Relaxed crystal structures

Rb3NaCr2O8 (P-3m1), relaxed in r2SCAN:
{"group": "P-3m1", "cell": {"a": 5.952, "c": 7.759}, "sites": [["Rb", "1a", 0, 0, 0], ["Rb", "2d", "1/3", "2/3", 0.3324], ["Na", "1b", 0, 0, 0.5], ["Cr", "2d", "1/3", "2/3", 0.767], ["O", "2d", "1/3", "2/3", 0.9758], ["O", "6i", 0.1833, 0.8167, 0.6929]]}

Cs2CrO4 (Pnma), relaxed in r2SCAN:
{"group": "Pnma", "cell": {"a": 8.452, "b": 6.295, "c": 11.216}, "sites": [["Cs", "4c", 0.0153, 0.25, 0.1949], ["Cs", "4c", 0.3315, 0.25, 0.9101], ["Cr", "4c", 0.2647, 0.25, 0.5799], ["O", "4c", 0.208, 0.25, 0.4393], ["O", "4c", 0.4583, 0.25, 0.5876], ["O", "8d", 0.1948, 0.0361, 0.6455]]}

K3NaCr2O8 (C2/c), relaxed in r2SCAN:
{"group": "C2/c", "cell": {"a": 10.059, "b": 5.83, "c": 14.971, "beta": 89.75}, "sites": [["K", "4e", 0, 0.0564, 0.25], ["K", "8f", 0.172, 0.4796, 0.5858], ["Na", "4a", 0, 0, 0], ["Cr", "8f", 0.1625, 0.4832, 0.8644], ["O", "8f", 0.0829, 0.2416, 0.8836], ["O", "8f", 0.0826, 0.306, 0.4149], ["O", "8f", 0.1718, 0.4613, 0.2583], ["O", "8f", 0.1876, 0.0336, 0.092]]}

RbNaCrO4 (P31c), relaxed in r2SCAN:
{"group": "P31c", "cell": {"a": 5.626, "c": 9.426}, "sites": [["Rb", "2a", 0, 0, 0], ["Na", "2b", "1/3", "2/3", 0.2093], ["Cr", "2b", "1/3", "2/3", 0.801], ["O", "2b", "1/3", "2/3", 0.9749], ["O", "6c", 0.0835, 0.37, 0.7451]]}

CsLiCrO4 (P21/c), relaxed in r2SCAN:
{"group": "P2_1/c", "cell": {"a": 5.593, "b": 9.068, "c": 11.186, "beta": 120.21}, "sites": [["Cs", "4e", 0.0466, -0.0015, 0.274], ["Li", "4e", 0.3518, 0.1865, 0.0909], ["Cr", "4e", 0.3153, 0.7062, 0.5722], ["O", "4e", 0.0058, 0.7438, 0.949], ["O", "4e", 0.3334, 0.5264, 0.5793], ["O", "4e", 0.3699, 0.7293, 0.221], ["O", "4e", 0.4531, 0.2286, 0.4632]]}
